Relaxed crystal structures

Mg2CdZn2S5 (I-4m2), relaxed in r2SCANh:
{"group": "I-4m2", "cell": {"a": 3.943, "c": 28.114}, "sites": [["Mg", "4e", 0, 0, 0.3932], ["Cd", "2a", 0, 0, 0], ["Zn", "4e", 0, 0, 0.204], ["S", "2c", 0, 0.5, 0.25], ["S", "4f", 0, 0.5, 0.0561], ["S", "4f", 0, 0.5, 0.6579]]}

MgS (Fm-3m), relaxed in r2SCANh:
{"group": "Fm-3m", "cell": {"a": 5.198}, "sites": [["Mg", "4a", 0, 0, 0], ["S", "4b", 0.5, 0.5, 0.5]]}

MgS (Pm-3n), relaxed in r2SCANh:
{"group": "Pm-3n", "cell": {"a": 6.939}, "sites": [["Mg", "6c", 0.25, 0, 0.5], ["S", "6d", 0.25, 0.5, 0]]}
